Relaxed structures: ScBSe3

Films of ScBSe3 with (100) faces were cut to different thicknesses. Each has the bulk's composition, and bare surfaces. Indices refer to the conventional cell of the ordered crystal (I-4m2). The in-plane lattice was held at the bulk's, and all atoms relaxed.

ScBSe3 (I-4m2), relaxed in PBEsol (GPAW):
{"group": "I-4m2", "cell": {"a": 3.579, "c": 15.506}, "sites": [["B", "2b", 0, 0, 0.5], ["Sc", "2c", 0, 0.5, 0.25], ["Se", "2d", 0, 0.5, 0.75], ["Se", "4f", 0, 0.5, 0.0757]]}

ScBSe3 (I-4m2), relaxed in LDA (CP2K):
{"group": "I-4m2", "cell": {"a": 3.553, "c": 15.401}, "sites": [["B", "2b", 0, 0, 0.5], ["Sc", "2c", 0, 0.5, 0.25], ["Se", "2d", 0, 0.5, 0.75], ["Se", "4f", 0, 0.5, 0.0762]]}

The (100) surface of ScBSe3 (I-4m2), 3.6 Å film, relaxed in PBEsol (GPAW):
10
Lattice="3.5787 0 0 0 15.5064 0 0 0 14.7919" pbc="T T F"
Se 0 11.615 4.995
Se 0 6.166 6.626
Sc 1.789 11.763 6.64
B 0 7.946 7.217
Se 0 1.277 7.269
Se 1.789 9.03 7.523
B 1.789 0.192 7.575
Sc 0 4.01 8.152
Se 1.789 13.919 8.165
Se 1.789 3.862 9.797

The (100) surface of ScBSe3 (I-4m2), 3.6 Å film, relaxed in LDA (CP2K):
10
Lattice="3.5529 0 0 0 15.4033 0 0 0 14.7919" pbc="T T F"
Se 0 11.536 5.01
Se 0 6.113 6.642
Sc 1.776 11.686 6.641
B 0 7.894 7.198
Se 0 1.279 7.319
Se 1.776 8.981 7.473
B 1.776 0.193 7.594
Se 1.776 13.815 8.15
Sc 0 3.984 8.151
Se 1.776 3.834 9.782

The (100) surface of ScBSe3 (I-4m2), 5.4 Å film, relaxed in PBEsol (GPAW):
15
Lattice="3.5787 0 0 0 15.5064 0 0 0 16.5839" pbc="T T F"
Se 0 1.307 6.315
Se 0 6.62 6.436
Se 0 10.754 6.506
Sc 0 4.035 6.565
B 1.789 0.834 7.455
Se 1.789 3.907 8.292
B 0 7.439 8.292
Se 1.789 8.732 8.292
Sc 1.789 11.426 8.292
Se 1.789 14.433 8.292
B 1.789 0.834 9.129
Sc 0 4.035 10.019
Se 0 6.62 10.147
Se 0 10.754 10.077
Se 0 1.307 10.269

The (100) surface of ScBSe3 (I-4m2), 5.4 Å film, relaxed in LDA (CP2K):
15
Lattice="3.5529 0 0 0 15.4033 0 0 0 16.5839" pbc="T T F"
Se 0 1.289 6.324
Se 0 6.567 6.443
Se 0 10.738 6.504
Sc 0 3.994 6.58
B 1.776 0.813 7.461
Se 1.776 3.887 8.292
B 0 7.388 8.292
Se 1.776 8.673 8.292
Sc 1.776 11.358 8.292
Se 1.776 14.313 8.292
B 1.776 0.813 9.123
Sc 0 3.994 10.004
Se 0 6.567 10.141
Se 0 10.738 10.079
Se 0 1.289 10.26

The (100) surface of ScBSe3 (I-4m2), 7.2 Å film, relaxed in PBEsol (GPAW):
20
Lattice="3.5787 0 0 0 15.5064 0 0 0 18.3758" pbc="T T F"
Se 0 11.859 4.756
Se 1.789 8.135 5.964
Sc 1.789 10.784 6.058
Se 0 5.313 6.317
B 0 7.273 6.85
Se 0 1.981 7.587
Se 0 10.899 8.218
B 1.789 1.568 8.742
Sc 0 4.591 8.674
Se 0 7.376 8.897
Se 1.789 15.129 9.479
B 0 9.322 9.634
Sc 1.789 12.344 9.701
Se 1.789 3.146 10.158
Se 1.789 9.734 10.789
B 1.789 15.026 11.525
Se 1.789 13.066 12.059
Sc 0 3.031 12.318
Se 0 0.382 12.412
Se 1.789 4.106 13.62

The (100) surface of ScBSe3 (I-4m2), 7.2 Å film, relaxed in LDA (CP2K):
20
Lattice="3.5529 0 0 0 15.4033 0 0 0 18.3758" pbc="T T F"
Se 0 11.704 4.761
Se 1.776 8.085 5.99
Sc 1.776 10.704 6.105
Se 0 5.273 6.332
B 0 7.221 6.87
Se 0 1.987 7.594
Se 0 10.85 8.229
B 1.776 1.572 8.742
Sc 0 4.593 8.686
Se 0 7.326 8.911
Se 1.776 15.028 9.465
B 0 9.274 9.634
Sc 1.776 12.295 9.69
Se 1.776 3.149 10.147
Se 1.776 9.688 10.781
B 1.776 14.923 11.506
Se 1.776 12.975 12.044
Sc 0 3.002 12.271
Se 0 0.383 12.386
Se 1.776 4.003 13.615
